Relaxed structures from a DFT study of interstitial H in amorphous Ga2O3

They can include metastable forms and reference structures, such as a clean host or a free molecule. Learned potentials proposed many of the starting structures, and made any amorphous part.

A periodic cell (Ga72HO108, charge +1), relaxed in r2SCAN:
181
Lattice="12.9476 0 0 0 12.9476 0 0 0 12.9476" pbc="T T T"
O 0.221 8.551 0.022
Ga 2.193 1.051 0.092
O 12.132 5.989 0.257
O 2.611 7.008 0.297
Ga 2.096 8.762 0.307
Ga 9.091 4.866 0.427
O 5.977 11.57 0.395
O 4.266 9.579 0.506
Ga 12.333 10.168 0.462
O 10.196 0.34 0.61
Ga 6.396 5.939 0.563
O 0.387 0.862 0.668
Ga 6.985 2.539 0.894
Ga 6.233 9.681 0.864
O 0.137 3.58 0.96
O 8.186 9.663 1
O 10.346 3.669 1.065
O 3.715 3.858 1.069
O 7.403 4.442 1.084
Ga 3.329 11.08 1.137
H 10.655 12.588 1.096
O 5.547 1.412 1.409
Ga 3.566 5.706 1.416
O 9.398 6.409 1.41
O 6.733 7.492 1.53
Ga 9.975 1.981 1.573
Ga 11.2 6.881 1.588
O 10.528 8.627 1.64
O 2.639 1.542 1.819
O 1.954 9.961 1.755
Ga 8.553 8.013 1.908
Ga 5.646 12.599 1.911
Ga 0.184 1.917 2.215
O 11.983 10.869 2.166
O 8.263 1.966 2.255
Ga 4.219 2.538 2.252
Ga 0.399 4.796 2.317
O 2.112 5.501 2.594
O 5.037 5.971 2.649
O 3.93 12.12 2.551
O 5.96 9.711 2.71
O 11.321 1.546 2.766
O 12.213 6.174 2.966
Ga 5.41 7.891 3.009
O 3.557 8.017 3.038
O 5.785 3.286 3.149
Ga 10.651 9.819 3.071
O 6.959 12.254 3.145
O 0.857 0.441 3.316
Ga 2.744 0.47 3.491
O 0.337 3.321 3.508
Ga 0.034 11.767 3.484
Ga 7.797 0.87 3.624
Ga 2.413 9.407 3.644
Ga 6.146 4.949 3.733
O 8.271 8.497 3.706
O 9.262 10.907 3.674
Ga 7.393 10.364 3.777
Ga 2.568 6.662 3.946
O 3.815 1.96 3.99
O 1.302 7.976 4.142
O 7.769 5.649 4.224
O 11.38 8.617 4.223
O 1.433 10.851 4.259
O 10.145 3.681 4.421
Ga 10.735 1.972 4.484
Ga 12.678 7.171 4.537
O 9.387 0.705 4.629
O 11.633 11.916 4.73
O 5.772 7.619 4.831
O 6.921 1.681 5.031
Ga 5.289 2.606 4.984
Ga 7.69 7.362 5.086
Ga 0.15 3.626 5.279
Ga 9.121 4.843 5.285
O 0.58 5.505 5.338
O 3.517 9.776 5.268
Ga 9.778 11.747 5.308
O 2.741 0.052 5.385
O 6.574 10.195 5.446
O 5.58 4.475 5.479
O 3.164 5.925 5.459
O 9.573 6.743 5.736
O 12.027 1.609 5.864
Ga 10.571 8.352 5.878
Ga 2.384 11.21 5.896
Ga 5.074 9.017 6.048
O 1.722 3.175 6.18
O 8.085 12.283 6.158
O 12.145 7.496 6.331
O 9.916 9.99 6.268
Ga 12.205 12.69 6.327
Ga 8.19 1.149 6.351
Ga 2.643 1.582 6.457
Ga 4.713 5.755 6.453
O 4.436 2.051 6.595
O 11.901 4.087 6.644
Ga 2.022 5.021 6.679
O 7.479 7.51 6.939
O 0.704 11.754 6.853
O 9.549 2.191 7.005
O 8.456 4.735 7.031
Ga 6.791 11.295 6.996
Ga 12.228 5.872 7.195
O 10.592 12.325 7.158
O 4.706 7.406 7.287
Ga 11.268 2.607 7.482
O 7.193 1.921 7.738
O 3.607 4.816 7.688
O 5.589 9.892 7.723
O 3.004 11.045 7.721
Ga 9.025 6.453 7.752
O 5.591 12.517 7.913
Ga 5.482 1.423 7.955
Ga 9.927 10.783 7.974
O 1.886 0.98 8.092
O 0.907 5.699 8.06
Ga 8.482 3.275 8.221
Ga 7.574 8.888 8.173
O 10.825 6.027 8.324
O 8.077 10.663 8.312
O 9.441 8.315 8.353
Ga 1.657 12.089 8.444
Ga 4.536 11.207 8.769
O 12.125 1.752 8.91
O 10.199 3.515 9.103
Ga 5.109 7.159 9.057
Ga 3.817 3.981 9.286
O 4.537 2.234 9.361
O 1.83 3.512 9.401
O 5.523 5.378 9.381
Ga 0.984 1.901 9.451
O 6.673 8.028 9.523
O 10.928 10.253 9.47
O 8.648 5.978 9.568
O 7.493 3.431 9.839
Ga 0.88 5.052 9.812
O 0.689 11.374 9.812
Ga 10.35 8.512 9.932
O 3.243 12.358 9.988
Ga 10.514 5.325 10.056
Ga 10.646 2.043 10.156
Ga 7.142 5.161 10.249
O 8.981 1.195 10.277
O 4.11 7.712 10.537
O 5.248 10.734 10.483
Ga 4.163 0.889 10.646
O 12.274 4.676 10.69
O 11.419 7.273 10.652
Ga 11.936 11.219 10.725
O 6.018 0.524 10.852
O 1.395 6.461 10.927
Ga 7.257 2.023 11.002
O 3.476 4.633 10.998
O 11.132 12.873 11.029
O 1.074 1.005 11.066
Ga 7.392 7.872 11.189
O 8.988 8.721 11.212
Ga 1.904 11.428 11.285
Ga 4.449 9.338 11.501
Ga 6.41 11.792 11.529
Ga 3.229 6.419 11.554
O 2.543 9.678 11.612
O 8.275 11.614 11.701
Ga 9.309 0.228 11.847
O 11.428 2.35 11.807
O 9.973 4.79 11.778
Ga 12.799 7.05 11.83
O 7.304 6.157 11.859
Ga 12.449 0.812 12.04
O 3.474 1.918 11.984
O 6.084 3.131 12.144
O 6.26 8.971 12.09
O 0.218 11.375 12.248
Ga 4.325 3.602 12.297
O 10.884 10.388 12.273
Ga 9.108 10.096 12.434
O 8.122 1.612 12.616
Ga 11.707 4.091 12.575
O 2.829 12.248 12.746
O 4.735 5.821 12.831

A periodic cell (Ga72HO108, charge +1), relaxed in HSE06:
181
Lattice="12.9476 0 0 0 12.9476 0 0 0 12.9476" pbc="T T T"
O 0.224 8.546 0.022
Ga 2.205 1.046 0.107
O 12.118 5.999 0.255
O 2.647 7.018 0.297
Ga 2.092 8.757 0.307
Ga 9.1 4.862 0.43
O 5.995 11.585 0.39
Ga 6.412 5.935 0.531
O 4.281 9.605 0.501
Ga 12.335 10.161 0.459
O 10.181 0.345 0.613
O 0.395 0.897 0.646
Ga 6.989 2.532 0.883
Ga 6.238 9.703 0.854
O 0.123 3.594 0.977
O 8.184 9.638 0.98
O 10.341 3.657 1.05
O 3.714 3.849 1.078
O 7.407 4.434 1.051
Ga 3.323 11.078 1.137
H 10.669 12.606 1.079
O 5.562 1.416 1.433
Ga 3.575 5.695 1.422
O 9.397 6.4 1.418
O 6.73 7.454 1.545
Ga 9.967 1.978 1.575
Ga 11.195 6.872 1.598
O 10.518 8.611 1.653
O 2.658 1.536 1.823
O 1.966 9.949 1.755
Ga 8.543 8.001 1.911
Ga 5.649 12.599 1.911
Ga 0.171 1.921 2.212
O 11.989 10.848 2.167
O 8.26 1.96 2.251
Ga 4.23 2.536 2.263
Ga 0.408 4.795 2.337
O 3.934 12.121 2.54
O 2.113 5.516 2.594
O 4.993 5.981 2.697
O 5.983 9.703 2.695
O 11.315 1.556 2.767
O 12.221 6.174 2.969
Ga 5.414 7.896 3.006
O 3.566 8.039 3.053
Ga 10.653 9.809 3.071
O 6.962 12.254 3.141
O 5.773 3.303 3.17
O 0.859 0.427 3.28
Ga 2.744 0.471 3.485
O 0.338 3.314 3.516
Ga 0.034 11.76 3.479
Ga 7.795 0.868 3.623
O 8.271 8.492 3.705
Ga 2.409 9.406 3.657
O 9.265 10.892 3.683
Ga 6.117 4.964 3.76
Ga 7.395 10.362 3.778
Ga 2.602 6.666 3.944
O 3.824 1.948 3.992
O 7.747 5.649 4.241
O 1.32 7.962 4.155
O 11.391 8.612 4.221
O 1.427 10.847 4.261
O 10.13 3.672 4.441
Ga 10.727 1.968 4.484
Ga 12.693 7.169 4.537
O 9.383 0.703 4.627
O 11.634 11.92 4.722
O 5.779 7.643 4.829
O 6.919 1.675 5.028
Ga 5.289 2.604 4.988
Ga 7.685 7.366 5.085
Ga 0.154 3.62 5.285
Ga 9.109 4.848 5.283
O 3.511 9.785 5.277
Ga 9.778 11.742 5.31
O 2.717 0.057 5.376
O 0.573 5.495 5.351
O 6.569 10.207 5.442
O 5.565 4.474 5.5
O 3.159 5.924 5.47
O 9.573 6.741 5.731
O 12.015 1.601 5.862
Ga 10.578 8.344 5.866
Ga 2.378 11.216 5.898
Ga 5.072 9.027 6.046
O 1.722 3.17 6.184
O 8.09 12.285 6.163
O 12.144 7.484 6.322
O 9.935 9.982 6.267
Ga 12.202 12.683 6.319
Ga 8.182 1.148 6.351
Ga 2.641 1.577 6.456
Ga 4.694 5.744 6.48
O 4.433 2.033 6.592
O 11.907 4.076 6.647
Ga 2.012 5.021 6.679
O 7.497 7.516 6.935
O 0.703 11.76 6.856
O 9.54 2.18 7.02
O 8.461 4.734 7.03
Ga 6.794 11.294 6.994
O 10.596 12.309 7.148
Ga 12.227 5.865 7.189
O 4.714 7.403 7.287
Ga 11.257 2.602 7.473
O 7.184 1.929 7.731
O 3.588 4.81 7.701
Ga 9.035 6.452 7.745
O 5.585 9.901 7.714
O 3.006 11.063 7.721
O 5.6 12.517 7.918
Ga 5.479 1.42 7.955
Ga 9.935 10.772 7.968
O 1.877 0.979 8.089
O 0.9 5.694 8.062
Ga 8.477 3.278 8.219
Ga 7.591 8.882 8.171
O 10.828 6.026 8.32
O 8.085 10.653 8.294
O 9.45 8.316 8.356
Ga 1.655 12.088 8.448
Ga 4.54 11.21 8.768
O 12.113 1.769 8.908
O 10.189 3.525 9.1
Ga 5.112 7.17 9.058
Ga 3.788 3.965 9.291
Ga 0.973 1.904 9.438
O 4.522 2.227 9.353
O 1.817 3.516 9.419
O 5.527 5.393 9.367
O 6.674 8.041 9.517
O 10.931 10.261 9.473
O 8.652 5.979 9.555
O 7.489 3.434 9.84
Ga 0.872 5.062 9.815
O 0.693 11.371 9.815
Ga 10.355 8.522 9.932
O 3.25 12.355 9.995
Ga 10.511 5.33 10.052
Ga 10.64 2.068 10.153
Ga 7.141 5.171 10.222
O 8.992 1.206 10.285
O 4.114 7.711 10.543
O 5.251 10.735 10.486
Ga 4.16 0.89 10.646
O 11.427 7.289 10.645
O 12.269 4.697 10.693
Ga 11.94 11.224 10.731
O 6.015 0.528 10.847
O 1.397 6.453 10.941
O 1.07 1.004 11.038
Ga 7.254 2.026 11.002
O 3.492 4.632 10.999
O 11.14 12.873 11.05
Ga 7.391 7.885 11.18
O 8.985 8.731 11.2
Ga 1.903 11.421 11.287
Ga 4.452 9.341 11.505
Ga 6.415 11.802 11.523
Ga 3.235 6.416 11.555
O 2.55 9.678 11.623
O 8.278 11.619 11.702
Ga 9.314 0.231 11.845
O 11.438 2.369 11.79
O 9.975 4.805 11.78
O 7.295 6.168 11.83
Ga 12.792 7.048 11.829
Ga 12.461 0.842 12.018
O 3.468 1.913 11.984
O 6.071 3.109 12.148
O 6.254 8.959 12.096
O 0.222 11.356 12.246
Ga 4.322 3.598 12.306
O 10.885 10.381 12.278
Ga 9.109 10.097 12.428
O 8.118 1.609 12.608
Ga 11.705 4.104 12.576
O 4.741 5.791 12.843
O 2.815 12.244 12.751

A periodic cell (Ga72HO108, charge -1), relaxed in r2SCAN:
181
Lattice="12.9476 0 0 0 12.9476 0 0 0 12.9476" pbc="T T T"
Ga 2.141 1.141 0.096
O 10.512 0.536 0.343
O 12.189 6.014 0.253
O 2.734 7.091 0.26
Ga 2.111 8.828 0.31
Ga 6.481 5.804 0.441
Ga 12.2 10.081 0.359
O 6.071 11.567 0.423
Ga 9.304 4.912 0.477
O 4.208 9.724 0.546
O 0.418 0.926 0.757
H 9.906 11.147 0.807
O 0.216 3.604 0.931
Ga 6.174 9.712 0.866
O 7.624 4.471 0.993
O 8.069 9.33 0.958
Ga 6.997 2.623 1.066
O 10.481 3.638 1.06
O 3.539 3.849 1.051
Ga 3.234 11.164 1.204
O 10.886 8.821 1.346
O 5.564 1.354 1.393
Ga 3.531 5.691 1.404
Ga 10.052 1.905 1.475
O 9.513 6.518 1.456
Ga 11.316 7.036 1.528
O 2.717 1.52 1.85
O 6.631 7.107 1.774
O 1.904 9.995 1.784
Ga 5.642 12.578 1.929
Ga 8.334 7.831 2.009
O 12.106 10.913 2.124
Ga 4.274 2.549 2.172
O 8.372 1.938 2.288
Ga 0.168 1.954 2.269
Ga 0.37 4.841 2.264
O 2.024 5.628 2.527
O 5.925 3.445 2.646
O 3.94 12.117 2.628
O 5.991 9.623 2.717
O 11.328 1.566 2.799
O 12.198 6.205 2.937
Ga 10.704 9.922 2.886
O 4.654 5.951 2.956
O 3.544 8.152 3.016
Ga 5.351 7.851 3.066
O 6.942 12.224 3.184
O 0.895 0.525 3.406
Ga 0.059 11.84 3.433
Ga 2.794 0.545 3.519
O 0.338 3.386 3.501
Ga 7.82 0.834 3.605
O 9.253 10.873 3.624
Ga 6.069 4.931 3.655
Ga 2.369 9.456 3.667
O 8.246 8.438 3.769
Ga 7.397 10.32 3.793
Ga 2.686 6.686 3.88
O 3.99 2.028 3.957
O 11.311 8.587 4.019
O 1.349 7.97 4.176
O 7.667 5.62 4.277
O 1.439 10.92 4.281
O 10.102 3.704 4.439
Ga 10.696 2 4.475
Ga 12.71 7.174 4.473
O 9.381 0.695 4.644
O 11.641 11.913 4.684
O 5.72 7.596 4.897
O 6.94 1.763 4.966
Ga 5.272 2.538 5.167
Ga 7.628 7.33 5.158
Ga 0.125 3.59 5.286
Ga 9.056 4.826 5.318
O 3.498 9.807 5.308
Ga 9.772 11.736 5.253
O 2.797 0.125 5.41
O 5.484 4.403 5.383
O 0.532 5.494 5.373
O 3.126 5.975 5.474
O 6.556 10.161 5.458
O 9.527 6.725 5.725
Ga 10.517 8.334 5.663
O 12.017 1.634 5.834
Ga 2.4 11.274 5.903
Ga 5.036 9.034 6.099
O 8.015 12.294 6.106
O 1.732 3.166 6.161
O 12.087 7.517 6.217
O 9.85 9.933 6.173
Ga 8.186 1.155 6.336
Ga 12.183 12.716 6.276
Ga 4.691 5.757 6.417
Ga 2.605 1.581 6.571
O 4.418 2.003 6.715
O 11.902 4.072 6.653
Ga 2.011 5.021 6.651
O 0.71 11.842 6.846
O 9.55 2.172 7.015
O 7.5 7.513 7.008
Ga 6.779 11.274 7.006
O 10.549 12.285 7.048
O 8.454 4.735 7.075
Ga 12.249 5.89 7.11
O 4.703 7.396 7.297
Ga 11.26 2.629 7.534
O 7.178 1.976 7.691
O 3.616 4.772 7.654
O 5.534 9.927 7.75
O 3.015 11.118 7.73
Ga 9.095 6.487 7.783
Ga 9.935 10.711 7.873
O 0.921 5.713 8.031
O 5.634 12.526 7.985
Ga 5.517 1.417 8.078
O 1.906 0.995 8.203
Ga 8.519 3.269 8.278
O 10.874 6.008 8.281
Ga 7.654 8.871 8.263
O 8.087 10.662 8.265
O 9.448 8.325 8.52
Ga 1.644 12.104 8.461
Ga 4.536 11.246 8.834
O 12.176 1.688 8.865
O 10.251 3.446 9.119
Ga 5.118 7.205 9.071
O 11.04 10.266 9.242
Ga 3.806 3.992 9.287
O 4.555 2.272 9.426
O 1.817 3.48 9.446
O 5.531 5.422 9.369
Ga 0.955 1.855 9.616
O 8.707 5.926 9.552
O 6.668 8.067 9.579
Ga 0.906 5.064 9.777
O 0.725 11.34 9.821
O 7.455 3.446 9.857
O 3.305 12.375 10.032
Ga 10.568 5.417 10.072
Ga 10.722 1.919 10.173
Ga 7.165 5.207 10.21
Ga 10.369 8.722 10.152
O 8.96 1.287 10.39
O 4.05 7.787 10.487
O 5.323 10.735 10.537
Ga 11.931 11.243 10.583
Ga 4.164 0.921 10.715
O 12.318 4.769 10.679
O 11.341 7.267 10.66
O 6.015 0.582 10.899
O 1.399 6.506 10.871
O 11.116 12.881 10.856
O 3.474 4.708 10.972
Ga 7.252 2.108 11.124
O 1.078 0.844 11.168
Ga 7.357 7.991 11.275
O 8.885 8.91 11.297
Ga 1.812 11.594 11.36
Ga 3.198 6.488 11.501
Ga 4.38 9.413 11.525
Ga 6.471 11.855 11.547
O 2.511 9.806 11.629
O 11.725 2.357 11.659
O 8.299 11.641 11.704
O 10.058 4.788 11.78
O 7.336 6.217 11.803
Ga 12.788 7.059 11.776
O 11.068 9.987 11.761
Ga 9.275 0.275 11.938
O 3.436 2 11.987
O 6.063 3.219 12.233
O 6.028 8.745 12.234
Ga 12.254 0.608 12.279
Ga 4.303 3.689 12.316
O 0.074 11.515 12.306
Ga 11.802 4.036 12.523
O 8.033 1.612 12.731
Ga 9.27 10.208 12.66
O 2.81 12.332 12.804
O 4.77 5.717 12.886
O 0.3 8.557 12.87

A periodic cell (Ga72HO108, charge -1), relaxed in HSE06:
181
Lattice="12.9476 0 0 0 12.9476 0 0 0 12.9476" pbc="T T T"
Ga 2.148 1.133 0.102
O 12.178 6.027 0.243
O 10.511 0.55 0.339
O 2.74 7.09 0.257
Ga 2.109 8.822 0.306
Ga 6.476 5.814 0.428
Ga 12.196 10.079 0.357
O 6.071 11.574 0.419
Ga 9.298 4.92 0.478
O 4.224 9.728 0.537
O 0.419 0.959 0.742
H 9.922 11.146 0.804
O 8.077 9.328 0.949
Ga 6.185 9.721 0.856
O 0.193 3.621 0.951
O 10.463 3.638 1.047
O 7.615 4.478 0.973
Ga 6.998 2.628 1.066
O 3.551 3.848 1.056
Ga 3.242 11.154 1.196
O 5.579 1.357 1.415
Ga 3.534 5.688 1.407
O 10.896 8.814 1.354
Ga 10.043 1.91 1.473
O 9.511 6.519 1.463
Ga 11.314 7.029 1.531
O 2.734 1.517 1.845
O 6.627 7.114 1.762
O 1.927 9.98 1.786
Ga 5.649 12.577 1.928
Ga 8.328 7.833 2.004
O 12.114 10.899 2.128
Ga 4.284 2.548 2.176
O 8.368 1.935 2.287
Ga 0.152 1.956 2.269
Ga 0.381 4.836 2.291
O 2.035 5.626 2.537
O 3.944 12.119 2.612
O 5.926 3.454 2.656
O 6.009 9.624 2.703
O 11.317 1.585 2.8
O 12.212 6.209 2.936
Ga 10.712 9.914 2.889
O 4.658 5.957 2.957
O 3.554 8.15 3.034
Ga 5.36 7.86 3.063
O 6.95 12.226 3.178
O 0.9 0.509 3.373
Ga 0.062 11.829 3.433
Ga 2.796 0.544 3.507
O 0.341 3.375 3.513
Ga 7.817 0.836 3.606
O 9.259 10.859 3.633
Ga 6.055 4.932 3.672
Ga 2.371 9.445 3.676
O 8.246 8.434 3.763
Ga 7.4 10.321 3.793
Ga 2.709 6.679 3.889
O 3.993 2.022 3.955
O 11.321 8.584 4.024
O 1.365 7.954 4.189
O 7.651 5.621 4.294
O 1.434 10.907 4.283
Ga 10.684 2 4.478
O 10.088 3.699 4.459
Ga 12.721 7.173 4.474
O 9.376 0.693 4.643
O 11.643 11.922 4.678
O 5.73 7.621 4.888
O 6.932 1.751 4.97
Ga 5.268 2.531 5.168
Ga 7.626 7.336 5.156
Ga 0.126 3.573 5.297
Ga 9.048 4.834 5.32
O 3.495 9.812 5.31
Ga 9.774 11.735 5.253
O 2.779 0.125 5.398
O 5.474 4.395 5.396
O 0.531 5.48 5.379
O 3.131 5.958 5.483
O 6.556 10.172 5.453
O 9.53 6.725 5.721
Ga 10.525 8.328 5.663
O 12.009 1.635 5.827
Ga 2.394 11.275 5.901
Ga 5.036 9.041 6.092
O 8.02 12.294 6.114
O 1.73 3.155 6.169
O 12.089 7.501 6.212
O 9.874 9.929 6.175
Ga 8.18 1.152 6.338
Ga 12.179 12.72 6.268
Ga 4.678 5.732 6.452
Ga 2.601 1.569 6.571
Ga 2.002 5.014 6.649
O 4.414 1.982 6.709
O 11.908 4.062 6.659
O 0.706 11.851 6.843
O 9.541 2.166 7.016
O 7.52 7.518 7.003
Ga 6.78 11.27 7.005
O 10.553 12.28 7.038
O 8.458 4.734 7.077
Ga 12.25 5.881 7.109
O 4.716 7.386 7.292
Ga 11.242 2.635 7.54
O 7.171 1.977 7.691
O 3.596 4.755 7.67
O 5.519 9.94 7.735
O 3.009 11.132 7.726
Ga 9.102 6.479 7.78
Ga 9.943 10.713 7.868
O 0.917 5.701 8.033
O 5.639 12.526 7.988
Ga 5.515 1.413 8.074
O 1.891 0.992 8.201
O 8.095 10.65 8.247
Ga 8.511 3.268 8.279
O 10.876 5.997 8.279
Ga 7.683 8.861 8.261
O 9.466 8.319 8.52
Ga 1.635 12.1 8.46
Ga 4.533 11.251 8.826
O 12.163 1.699 8.867
O 10.239 3.439 9.114
Ga 5.129 7.218 9.069
O 11.033 10.279 9.248
Ga 3.748 3.952 9.292
O 5.552 5.447 9.348
O 4.538 2.256 9.416
O 1.797 3.477 9.472
O 8.714 5.931 9.55
Ga 0.938 1.845 9.614
O 6.672 8.094 9.572
Ga 0.892 5.069 9.779
O 0.722 11.34 9.823
O 7.454 3.45 9.865
O 3.302 12.374 10.033
Ga 10.569 5.439 10.08
Ga 10.716 1.93 10.178
Ga 7.166 5.217 10.194
Ga 10.378 8.73 10.151
O 8.962 1.292 10.403
O 4.058 7.786 10.492
O 5.314 10.746 10.535
O 11.359 7.28 10.646
Ga 11.929 11.251 10.591
Ga 4.162 0.913 10.715
O 12.309 4.779 10.681
O 6.013 0.585 10.903
O 1.405 6.494 10.879
O 11.119 12.887 10.863
O 3.499 4.704 10.967
Ga 7.25 2.111 11.131
O 1.066 0.842 11.162
Ga 7.362 7.999 11.265
O 8.893 8.908 11.291
Ga 1.804 11.588 11.362
Ga 3.208 6.483 11.501
Ga 4.386 9.417 11.524
Ga 6.471 11.859 11.543
O 2.518 9.807 11.64
O 11.719 2.372 11.657
O 8.297 11.649 11.713
O 10.059 4.814 11.786
O 7.319 6.228 11.788
Ga 12.791 7.063 11.775
O 11.069 9.988 11.76
Ga 9.274 0.281 11.943
O 3.431 1.992 11.983
O 6.054 3.204 12.244
O 6.043 8.766 12.221
Ga 12.255 0.627 12.272
Ga 4.301 3.68 12.319
O 0.072 11.512 12.306
Ga 11.793 4.048 12.53
O 8.033 1.618 12.733
Ga 9.271 10.208 12.653
O 2.795 12.324 12.807
O 4.763 5.714 12.889
O 0.303 8.561 12.863

A periodic cell (Ga72HO108, charge +1), relaxed in r2SCAN:
181
Lattice="12.9476 0 0 0 12.9476 0 0 0 12.9476" pbc="T T T"
Ga 2.134 1.154 0.111
O 0.32 8.732 0.109
O 10.514 0.444 0.319
O 2.654 7.043 0.338
Ga 2.194 8.817 0.424
O 5.96 11.562 0.396
Ga 9.188 4.776 0.504
O 4.254 9.593 0.525
Ga 12.338 10.304 0.478
O 0.286 4.027 0.623
Ga 6.439 5.892 0.555
O 0.36 1.178 0.722
Ga 7.016 2.512 0.891
O 10.408 3.47 0.919
Ga 6.25 9.673 0.863
O 8.186 9.634 0.985
O 3.735 3.838 1.092
O 7.458 4.395 1.074
Ga 3.356 11.139 1.172
O 5.577 1.412 1.439
Ga 3.594 5.694 1.437
Ga 10.061 1.78 1.53
O 9.446 6.348 1.458
Ga 11.226 6.959 1.524
O 6.757 7.451 1.518
O 10.467 8.649 1.622
O 2.672 1.499 1.871
Ga 8.558 7.971 1.91
O 2.033 10.022 1.876
Ga 5.683 12.598 1.913
O 8.334 1.869 2.212
Ga 0.467 4.816 2.224
O 12.035 10.789 2.243
Ga 4.234 2.526 2.28
Ga 0.177 1.71 2.447
O 2.169 5.465 2.623
O 3.996 12.114 2.609
O 5.065 5.955 2.662
O 5.97 9.676 2.704
O 11.308 1.457 2.86
O 12.269 6.204 2.851
Ga 5.419 7.864 3.014
O 3.569 7.992 3.076
Ga 10.632 9.799 3.069
O 6.976 12.22 3.149
O 5.802 3.28 3.182
O 0.924 0.291 3.389
O 0.322 3.308 3.388
Ga 2.822 0.435 3.539
Ga 7.79 0.851 3.61
Ga 0.045 11.64 3.588
O 8.271 8.475 3.708
Ga 2.449 9.388 3.716
O 9.258 10.883 3.688
Ga 6.14 4.944 3.777
Ga 7.393 10.331 3.785
O 3.83 1.957 4.027
Ga 2.56 6.633 3.977
O 7.77 5.644 4.234
O 1.305 7.956 4.157
O 11.355 8.577 4.214
O 10.165 3.718 4.388
O 1.396 10.747 4.417
Ga 10.651 1.985 4.516
Ga 12.673 7.136 4.496
O 9.358 0.676 4.638
O 5.777 7.597 4.839
O 11.634 11.91 4.787
O 6.913 1.648 5.025
Ga 5.296 2.596 5.017
Ga 7.685 7.356 5.097
Ga 0.126 3.636 5.199
O 0.62 5.472 5.212
Ga 9.128 4.851 5.283
O 3.539 9.77 5.318
Ga 9.776 11.736 5.298
O 2.77 0.03 5.438
O 5.595 4.457 5.526
O 3.182 5.904 5.484
O 6.57 10.157 5.454
O 12.02 1.649 5.824
O 9.563 6.743 5.765
Ga 10.577 8.351 5.888
Ga 2.381 11.198 5.972
O 1.68 3.144 6.133
Ga 5.075 8.969 6.068
O 8.071 12.241 6.169
Ga 8.18 1.105 6.338
O 12.137 7.444 6.304
O 9.937 9.998 6.295
Ga 12.185 12.736 6.365
Ga 2.626 1.574 6.502
Ga 4.701 5.708 6.519
O 4.424 2.05 6.624
O 11.895 4.132 6.606
Ga 2 4.988 6.639
O 9.534 2.215 6.907
O 0.688 11.836 6.925
O 8.455 4.716 7.021
O 7.456 7.497 6.95
Ga 6.75 11.27 6.99
O 10.539 12.408 7.149
Ga 12.188 5.886 7.253
O 4.696 7.378 7.314
Ga 11.26 2.636 7.425
O 7.187 1.862 7.736
O 3.561 4.751 7.692
O 5.559 9.868 7.734
Ga 8.993 6.44 7.763
O 2.96 11.029 7.787
O 5.552 12.495 7.911
Ga 5.459 1.402 7.979
O 0.909 5.71 8.013
Ga 9.854 10.88 7.956
O 1.921 1.012 8.178
Ga 8.432 3.239 8.185
Ga 7.579 8.873 8.184
O 8.028 10.657 8.312
O 10.793 6 8.39
O 9.415 8.265 8.378
Ga 1.646 12.117 8.521
O 12.157 1.716 8.796
Ga 4.521 11.175 8.779
O 10.163 3.345 9.073
Ga 5.109 7.17 9.087
Ga 3.754 3.951 9.308
O 4.524 2.223 9.386
O 5.492 5.374 9.355
O 10.79 10.367 9.44
Ga 0.957 1.905 9.543
O 1.778 3.538 9.451
O 8.609 5.84 9.538
O 6.695 8.008 9.54
O 7.462 3.387 9.823
Ga 0.888 5.142 9.79
Ga 10.404 8.563 9.891
O 0.681 11.333 9.871
Ga 10.662 1.718 9.996
Ga 10.371 5.05 9.959
O 3.188 12.365 10.048
O 8.916 1.111 10.278
Ga 7.074 5.112 10.257
O 11.987 7.945 10.336
O 12.22 4.782 10.547
O 5.228 10.735 10.486
O 4.112 7.73 10.567
Ga 4.134 0.886 10.675
Ga 11.903 11.224 10.654
O 5.981 0.49 10.848
O 11.146 12.916 10.818
Ga 7.22 1.977 10.985
O 3.493 4.641 11.013
O 1.439 6.483 10.95
O 0.945 1.03 11.166
Ga 7.411 7.869 11.211
O 9.071 8.617 11.251
Ga 1.87 11.497 11.355
Ga 4.424 9.36 11.514
Ga 6.418 11.769 11.529
O 11.42 2.423 11.638
Ga 3.244 6.423 11.59
Ga 12.919 7.394 11.741
O 2.527 9.747 11.676
O 8.278 11.561 11.718
O 10.013 4.836 11.791
O 7.278 6.141 11.832
Ga 9.279 0.197 11.889
O 3.448 1.944 11.99
O 6.088 3.13 12.137
O 6.262 8.987 12.082
Ga 12.283 0.639 12.243
O 10.924 10.397 12.223
H 10.682 2.581 12.264
Ga 4.334 3.61 12.313
O 0.132 11.629 12.324
Ga 11.875 4.452 12.413
Ga 9.155 10.049 12.438
O 8.042 1.521 12.604
O 2.77 12.314 12.825
O 4.756 5.793 12.854
O 11.984 6.342 12.938
